Relaxed structures: amorphous B43Y33Si24 oxide

A learned potential made each cell by melting and quenching, and DFT then relaxed it at 0 K.

A cell of the glass, with its volume free (B17O63Si9Y13), relaxed in r2SCAN+rVV10:
102
Lattice="10.9635 0 0 0 10.9635 0 0 0 10.9635" pbc="T T T"
O 2.071 7.22 0.045
O 5.194 5.327 0.608
O 7.903 7.64 0.609
O 1.28 5.144 0.923
B 7.431 1.36 0.985
O 8.73 1.782 1.031
O 10.277 10.166 0.981
Y 5.013 3.276 1.07
O 9.733 5.78 1.066
B 1.632 6.469 1.069
B 3.646 10.718 1.158
O 3.593 1.228 1.464
O 10.444 3.224 1.545
O 2.223 10.149 1.456
Si 10.834 4.761 1.688
O 6.459 1.676 1.865
O 6.925 9.585 1.927
B 9.305 2.597 1.971
Si 7.647 8.16 2.176
O 1.417 7.106 2.287
O 4.215 9.966 2.337
B 2.87 9.763 2.627
O 3.479 3.151 2.748
B 3.499 1.767 2.764
O 6.597 7.089 2.819
Y 0.134 9.238 2.872
O 9.052 8.182 2.961
O 8.77 2.804 3.196
O 0.077 5.102 3.252
Y 5.944 0.048 3.558
B 6.721 6.006 3.662
Si 1.054 6.305 3.734
O 5.795 4.997 3.795
O 2.213 9.489 3.761
O 3.726 1.055 3.896
O 7.862 5.913 4.459
O 0.276 7.456 4.532
O 7.815 0.668 4.57
O 10.402 1.376 4.62
Si 8.858 1.905 4.575
Y 3.764 4.26 4.668
O 2.244 5.828 4.653
O 5.085 9.303 4.759
O 10.26 9.768 4.798
Y 9.106 7.62 5.187
B 6.014 8.512 5.295
O 5.395 2.872 5.45
O 5.738 7.17 5.55
O 7.295 8.943 5.608
Y 3.179 10.492 5.56
Si 10.695 0.107 5.654
Y 6.949 4.354 5.749
O 8.504 2.866 5.827
O 5.489 0.54 5.945
O 1.235 0.176 6.177
O 10.198 5.673 6.243
B 5.124 1.816 6.291
O 2.532 3.426 6.335
O 2.677 8.364 6.327
O 4.588 5.432 6.543
B 5.002 6.718 6.596
Y 1.029 7.023 6.743
O 9.618 0.331 6.887
Y 7.444 10.755 6.913
O 0.161 3.572 6.956
B 1.529 4.05 6.953
B 10.128 4.578 6.98
O 10.079 8.178 7.27
O 4.471 2.033 7.46
O 1.76 5.174 7.714
O 4.801 7.592 7.665
Si 3.454 8.503 7.736
O 9.126 4.322 7.95
O 8.003 6.687 7.852
O 3.641 10.069 7.937
O 6.513 4.507 8.015
Y 9.859 2.015 8.272
Y 4.132 4.084 8.327
Si 8.963 7.952 8.414
Si 7.839 5.207 8.543
O 7.813 1.574 8.656
O 7.976 9.182 8.744
O 2.411 7.737 8.776
O 6.067 0.03 8.862
Y 3.949 0.884 9.273
B 6.999 0.854 9.439
O 2.36 2.679 9.35
B 1.201 3.075 9.67
O 10.598 0.499 9.805
O 10.957 3.347 9.817
O 3.667 5.919 9.818
B 2.724 6.931 9.847
O 9.693 7.29 9.754
O 4.893 2.752 10.021
O 7.977 5.344 10.151
O 5.171 7.561 10.609
Y 6.268 9.348 10.61
O 7.125 0.615 10.812
B 4.795 6.293 10.761
Si 8.849 6.501 10.902
O 4.291 10.452 10.918
B 10.439 10.827 10.882

A cell of the glass, with its volume free (B16O60Si9Y12), relaxed in r2SCAN+rVV10:
97
Lattice="10.6436 0 0 0 10.6436 0 0 0 10.6436" pbc="T T T"
Si 7.104 5.32 0.01
Y 10.533 4.894 0.326
O 10.123 10.373 0.349
Y 7.903 9.678 0.547
O 8.512 5.809 0.578
O 2.095 5.504 0.679
Si 2.376 7.089 0.815
O 4.042 7.155 0.795
O 4.586 2.496 1.139
O 0.653 2.695 1.115
O 6.265 4.772 1.302
B 0.25 9.762 1.318
Y 6.909 2.482 1.4
Y 3.971 4.63 1.549
O 10.277 8.544 1.743
O 9.153 3.464 1.797
O 1.363 10.271 1.834
O 6.549 0.322 1.946
B 10.263 2.683 2.022
O 7.561 8.137 2.126
B 0.237 7.426 2.229
Y 2.641 1.272 2.258
O 1.69 7.449 2.29
O 10.294 6.258 2.554
O 2.625 3.549 2.809
Y 8.104 5.452 2.875
B 5.697 10.484 2.896
O 10.466 1.894 3.133
B 6.64 8.213 3.067
O 4.455 0.258 3.241
O 6.972 3.484 3.411
O 4.099 5.677 3.477
O 6.097 6.984 3.509
B 4.696 6.899 3.606
O 6.126 9.355 3.661
O 3.89 7.959 3.827
B 2.323 3.279 4.119
B 7.987 3.108 4.236
O 2.449 1.935 4.438
O 9.907 10.454 4.448
Si 9.759 1.404 4.522
O 8.174 1.76 4.522
O 8.989 4.002 4.541
Y 2.218 6.467 4.542
O 10.233 8.248 4.807
O 8.557 6.576 4.942
O 1.885 4.232 5.006
B 9.444 9.347 5.042
B 9.884 6.985 5.158
Y 4.257 9.576 5.292
O 0.199 6.173 5.589
O 6.777 5.271 5.66
O 10.569 1.971 5.798
O 8.315 9.327 5.805
B 7.555 6.351 5.901
O 2.088 9.819 5.983
O 3.517 7.161 6.209
O 5.814 3.22 6.271
Y 10.436 4.137 6.286
O 4.704 1.028 6.375
B 5.883 4.586 6.447
B 7.277 8.656 6.4
Y 1.958 1.403 6.474
O 6.068 9.23 6.55
B 4.795 2.352 6.594
O 7.366 7.32 6.826
O 3.626 2.921 7.144
O 5.11 5.264 7.336
O 8.674 4.375 7.473
Si 3.892 6.337 7.52
Si 1.942 9.479 7.614
O 2.621 5.35 7.881
O 1.174 8.092 7.985
O 3.482 9.661 8.04
O 1.357 3.039 8.081
O 1.083 0.128 8.16
Si 2.78 3.793 8.245
O 8.053 1.896 8.286
Y 5.452 10.318 8.406
Si 8.46 3.43 8.729
O 4.175 7.244 8.815
O 7.67 10.28 8.988
B 0.978 7.432 9.194
B 7.919 0.948 9.274
O 5.225 1.554 9.404
O 0.187 6.388 9.39
O 9.827 3.297 9.59
O 3.542 3.629 9.69
O 7.248 3.978 9.727
Y 0.514 1.418 9.88
O 6.251 6.495 10
Si 5.039 7.55 10.143
Si 4.038 2.13 10.272
O 1.738 7.981 10.284
O 5.657 9.013 10.278
O 2.689 1.285 10.504
O 8.053 1.278 10.606

A cell of the glass, with its volume free (B16O60Si9Y12), relaxed in r2SCAN+rVV10:
97
Lattice="10.6902 0 0 0 10.6902 0 0 0 10.6902" pbc="T T T"
O 0.84 3.891 0.225
O 8.934 6.687 0.241
O 3.557 6.282 0.575
O 6.517 7.495 0.698
B 0.291 4.892 1.037
B 4.411 10.118 1.13
O 9.797 10.374 1.116
O 3.463 0.421 1.261
O 1.033 5.994 1.314
O 7.561 2.918 1.397
Y 0.179 8.209 1.383
O 9.685 4.786 1.46
B 8.853 6.016 1.54
O 5.261 2.679 1.736
Si 2.633 6.391 1.86
B 6.569 6.77 1.866
O 7.492 5.715 1.967
O 0.856 1.524 2.101
B 6.467 3.022 2.242
O 5.266 9.948 2.176
O 2.201 7.887 2.35
Si 10.412 0.346 2.515
O 9.399 6.967 2.542
B 1.382 2.498 3.032
Y 8.979 3.156 3.046
O 5.851 7.02 2.964
O 0.504 9.714 3.021
O 3.016 5.455 3.082
Y 4.464 1.237 3.187
O 9.344 1.064 3.423
O 2.67 2.491 3.355
O 0.527 3.465 3.501
O 6.669 3.415 3.556
Si 9.457 6.452 4.142
Y 5.834 8.939 4.119
O 8.882 4.95 4.261
O 6.289 0.551 4.528
Y 6.616 5.445 4.467
O 0.335 6.613 4.484
O 3.722 9.725 4.496
Y 1.58 8.521 4.559
Y 1.881 4.86 4.72
O 8.265 7.226 4.924
O 5.377 7.264 5.482
O 3.577 1.099 5.569
O 10.438 9.525 5.585
B 3.227 10.424 5.566
O 4.505 4.82 5.82
O 2.696 6.831 5.764
Si 7.05 0.277 5.914
O 8.768 0.703 6.049
O 7.181 9.376 6.005
O 2.124 2.918 6.167
Si 4.188 6.467 6.178
O 8.445 3.068 6.254
O 2.275 9.895 6.349
B 9.222 1.985 6.417
B 9.679 10.182 6.433
B 3.129 2 6.49
O 10.51 2.029 6.844
O 0.514 4.755 6.769
O 6.684 4.892 6.79
Y 8.479 7.837 7.093
O 6.473 1.031 7.202
Si 0.855 3.23 7.166
B 5.271 4.769 7.175
Si 8.031 4.182 7.456
O 9.018 5.501 7.463
O 0.002 7.131 7.558
O 3.572 2.001 7.739
B 10.462 5.747 7.747
O 4.655 6.066 7.723
O 9.523 9.801 7.714
O 5.097 3.727 8.092
Y 1.049 9.047 8.08
O 4.972 10.139 8.127
B 5.796 0.568 8.333
B 4.08 2.948 8.611
O 1.219 3.173 8.746
O 3.183 8.287 8.691
O 7.984 3.39 8.805
O 7.319 7.677 8.908
O 0.134 5.294 9.114
O 2.51 0.02 9.228
Si 3.77 9.742 9.155
O 5.872 1.184 9.498
B 0.694 4.173 9.561
Y 4.737 7.047 9.769
O 3.782 3.012 9.9
O 0.136 0.945 10.044
O 6.516 5.457 9.975
O 0.202 9.203 10.124
Y 6.322 3.165 10.228
Si 7.477 6.745 10.189
B 10.47 10.475 10.541
Y 2.119 1.651 10.648
O 4.454 9.355 10.629

A cell of the glass, with its volume free (B16O60Si9Y12), relaxed in r2SCAN+rVV10:
97
Lattice="10.6797 0 0 0 10.6797 0 0 0 10.6797" pbc="T T T"
O 7.612 6.085 0.19
B 9.083 10.217 0.424
O 9.548 2.147 0.609
O 3.647 4.136 0.562
B 2.319 4.38 0.607
O 4.882 10.427 0.632
Y 0.286 7.032 0.761
O 7.256 2.95 0.909
O 1.972 0.817 0.996
O 1.476 3.432 1.029
O 1.255 8.881 0.954
O 4.812 7.304 1.073
Y 5.609 5.156 1.209
B 8.508 2.56 1.418
B 7.942 6.603 1.471
O 8.52 10.118 1.531
O 9.033 7.375 1.703
Si 1.906 10.075 1.798
B 4.677 9.863 1.899
Y 0.407 1.992 2.296
O 3.416 9.691 2.357
O 7.029 6.484 2.454
O 0.67 6.004 2.564
O 5.769 9.735 2.729
O 8.752 2.56 2.752
O 5.481 4.069 3.022
Y 7.872 8.612 3.139
O 1.018 10.584 3.067
O 2.973 4.99 3.252
Si 1.42 5.248 3.728
O 0.779 3.675 3.874
Si 4.155 4.085 3.877
O 3.544 2.568 4.046
O 5.444 1.077 4.144
B 5.99 10.37 4.072
B 4.116 1.381 4.333
O 9.772 9.012 4.301
O 7.383 10.458 4.268
O 10.401 1.532 4.714
Y 7.871 1.885 4.686
O 3.291 0.421 4.864
O 5.355 9.437 5.104
O 1.345 5.788 5.222
O 8.538 7.27 5.163
O 2.542 8.713 5.179
Y 0.743 10.241 5.225
Si 0.253 2.965 5.258
B 9.693 8.077 5.271
O 4.456 4.688 5.368
Si 3.787 9.666 5.499
O 9.558 3.677 5.776
O 6.801 5.868 5.78
B 8.114 6.213 5.945
O 6.579 3.166 5.974
Si 5.86 4.586 6.149
O 1.431 2.871 6.35
O 10.628 8.075 6.258
Y 2.095 7.107 6.691
O 7.732 0.947 6.765
O 8.925 5.66 6.87
B 9.41 4.378 7.015
O 1.985 0.466 7.147
O 3.925 9.727 7.125
B 8.577 10.594 7.079
O 4.399 6.934 7.237
O 9.934 0.187 7.304
O 8.191 9.295 7.264
Si 2.198 2.046 7.533
Y 6.076 8.57 7.525
O 3.755 2.311 7.813
O 5.46 4.564 7.756
Y 5.966 1.905 7.881
B 2.67 10.079 7.928
O 1.79 9.003 8.054
O 9.722 3.817 8.156
Si 4.411 5.702 8.27
O 2.824 5.229 8.358
Y 10.264 8.723 8.358
O 0.975 6.669 8.709
O 7.135 7.175 8.765
O 5.881 10.469 8.79
O 1.431 2.275 8.958
Y 9.865 1.898 9.076
B 1.831 5.78 9.198
O 3.245 10.61 9.248
O 7.638 2.162 9.339
O 4.663 8.398 9.581
B 8.026 6.885 9.718
O 4.826 6.069 9.787
O 9.306 7.35 9.781
Si 4.677 10.015 9.763
O 9.646 10.327 9.967
O 5.449 2.425 10.099
Y 3.171 2.076 10.376
B 6.788 2.48 10.354
B 4.747 7.313 10.448
O 1.783 5.493 10.56

A cell of the glass, with its volume free (B17O63Si9Y13), relaxed in r2SCAN+rVV10:
102
Lattice="10.6441 0 0 0 10.6441 0 0 0 10.6441" pbc="T T T"
Y 8.154 7.756 0.025
O 10.642 8.002 0.086
B 4.995 9.479 0.089
O 2.147 10.366 0.102
O 10.598 4.12 0.448
O 6.781 5.775 0.433
Y 2.046 3.173 0.731
O 6.26 8.954 0.704
O 10.203 10.639 0.702
O 4.043 2.025 0.766
O 8.256 1.412 0.915
Y 5.641 3.625 0.902
O 3.66 4.867 1.05
B 10.405 5.318 1.006
O 0.86 6.154 1.247
O 3.443 7.186 1.228
B 0.63 7.527 1.261
O 9.216 5.902 1.413
B 9.194 0.519 1.453
O 4.432 9.679 1.577
Si 7.677 5.453 1.786
B 3.405 6.002 1.837
B 5.603 9.03 1.928
O 7.624 3.907 2.04
O 1.424 1.493 2.321
O 8.284 8.215 2.283
O 0.848 8.351 2.286
Y 2.36 10.015 2.424
O 9.082 0.248 2.776
O 5.662 2.561 2.795
O 1.92 3.787 2.954
O 7.074 6.305 3.025
O 6.025 8.558 3.114
O 3.069 5.857 3.187
B 7.283 7.727 3.172
Y 7.975 2.173 3.308
Si 0.962 2.508 3.503
B 2.185 4.945 3.641
O 10.096 3.027 3.661
Y 9.748 8.86 3.79
B 5.348 1.848 3.876
O 6.221 0.818 4.202
O 0.986 10.129 4.266
O 3.658 9.374 4.395
O 7.721 7.961 4.644
O 4.34 2.212 4.747
O 1.386 5.193 4.734
O 10.416 6.853 4.689
B 1.056 6.553 4.913
O 1.52 2.121 4.978
O 7.768 3.563 5.014
O 2.065 7.367 5.293
Y 5.795 9.674 5.332
Y 9.589 4.806 5.547
B 7.203 7.05 5.612
Si 2.927 8.653 5.61
O 5.806 7.261 5.74
Si 0.682 10.236 5.835
O 9.916 9.499 6.021
B 0.754 2.185 6.117
O 8.11 1.3 6.238
O 7.856 6.161 6.335
Si 4.545 2.055 6.357
Si 7.53 2.779 6.417
O 2.005 9.607 6.59
O 0.484 0.959 6.718
O 0.197 3.254 6.651
O 4.496 0.479 6.771
O 5.952 2.765 6.833
B 4.929 7.159 6.809
O 4.067 8.31 6.782
O 3.457 3.077 7.049
O 7.004 9.322 7.176
O 8.285 3.75 7.5
O 10.497 5.551 7.472
Y 8.93 0.008 7.708
O 4.822 6.236 7.739
B 9.795 6.339 8.291
O 9.993 7.73 8.304
B 7.221 8.713 8.385
Y 6.858 5.187 8.517
Y 3.362 9.979 8.527
Si 3.549 3.4 8.639
Y 10.27 3.607 8.812
O 6.919 7.447 8.78
O 2.026 7.866 8.96
O 0.373 9.992 8.965
O 3.627 1.774 9.128
O 2.261 4.184 9.246
Si 0.533 8.352 9.206
O 8.99 1.67 9.253
O 4.83 4.187 9.287
O 9 5.78 9.268
O 7.985 9.462 9.297
Y 3.614 6.468 9.783
O 4.429 8.594 9.803
O 0.904 1.89 9.875
O 4.964 0.161 10.086
O 7.14 2.929 10.08
B 8.109 2.005 10.249
Si 0.725 0.356 10.281
B 4.234 1.306 10.304

A cell of the glass, with its volume free (B15O60Si9Y13), relaxed in r2SCAN+rVV10:
97
Lattice="10.7135 0 0 0 10.7135 0 0 0 10.7135" pbc="T T T"
O 9.219 1.317 0.004
O 9.416 6.96 0.224
O 2.35 3.942 0.267
O 7.15 9.709 0.303
O 4.638 8.019 0.713
O 5.891 3.13 0.772
O 0.14 3.231 0.838
Si 5.268 6.427 0.778
Y 0.829 7.771 0.821
B 9.792 2.212 1.182
Y 7.073 0.955 1.302
O 10.128 9.346 1.328
O 3.969 5.668 1.353
Si 2.59 4.885 1.56
Y 8.064 8.209 1.615
O 8.696 2.925 1.725
O 1.287 5.815 1.728
O 6.566 6.238 1.687
O 10.45 1.228 2.024
O 4.934 0.594 2.062
Y 6.801 4.021 2.499
O 2.001 8.797 2.51
Si 10.004 10.47 2.49
Y 4.223 9.412 2.701
O 2.674 3.969 2.899
Y 10.343 4.632 2.891
O 6.349 8.784 2.909
O 8.446 10.402 2.936
O 9.378 6.901 3.131
B 5.178 1.214 3.365
O 6.465 1.872 3.368
B 3.846 3.484 3.452
B 1.536 9.523 3.541
O 3.95 2.141 3.713
O 0.299 10.038 3.723
O 4.85 4.34 3.77
O 8.434 4.169 4.075
B 6.007 8.294 4.133
O 0.182 2.955 4.176
O 4.752 7.737 4.199
B 9.972 6.851 4.372
O 5.093 0.213 4.45
O 0.35 6.006 4.526
O 2.522 9.908 4.499
B 10.079 2.133 4.667
Y 7.399 0.099 5.016
O 9.288 1.315 5.201
O 6.729 5.719 5.167
O 6.733 8.639 5.226
Si 7.628 4.416 5.432
Y 4.388 5.926 5.354
O 9.593 7.462 5.557
B 2.779 9.162 5.706
Y 3.425 1.3 5.759
O 2.598 7.845 5.782
O 6.923 3.058 5.953
O 1.942 2.826 6.202
O 2.515 5.18 6.241
B 1.703 4.106 6.438
Y 0.894 6.87 6.634
Y 7.59 7.283 6.626
B 6.142 2.251 6.72
O 8.586 4.82 6.711
O 3.156 9.995 6.707
O 6.454 0.965 6.968
O 4.858 2.744 7.039
O 0.438 4.611 7.001
O 8.364 9.608 6.988
O 5.388 6.041 7.27
O 0.468 9.246 7.557
Si 9.739 4.241 7.691
Si 9.615 9.214 7.908
O 9.776 2.633 8.003
O 3.215 1.534 8.172
B 4.214 2.421 8.29
O 9.256 7.597 8.286
O 6.401 8.039 8.443
Si 5.303 6.851 8.624
Y 2.212 10.393 8.625
B 0.113 2.278 8.802
Y 6.657 10.215 8.946
O 9.462 5.075 9.042
O 3.818 7.475 8.956
O 0.278 0.939 9.185
O 0.976 3.174 9.304
O 0.761 6.84 9.324
O 9.25 10.079 9.296
O 4.659 3.027 9.415
O 4.439 9.976 9.449
Si 9.899 6.586 9.463
B 9.783 0.504 9.815
O 6.387 1.474 9.905
O 5.641 6.004 9.975
Si 3.854 8.638 10.1
B 5.648 2.571 10.269
O 2.319 9.041 10.443
B 1.15 3.423 10.647
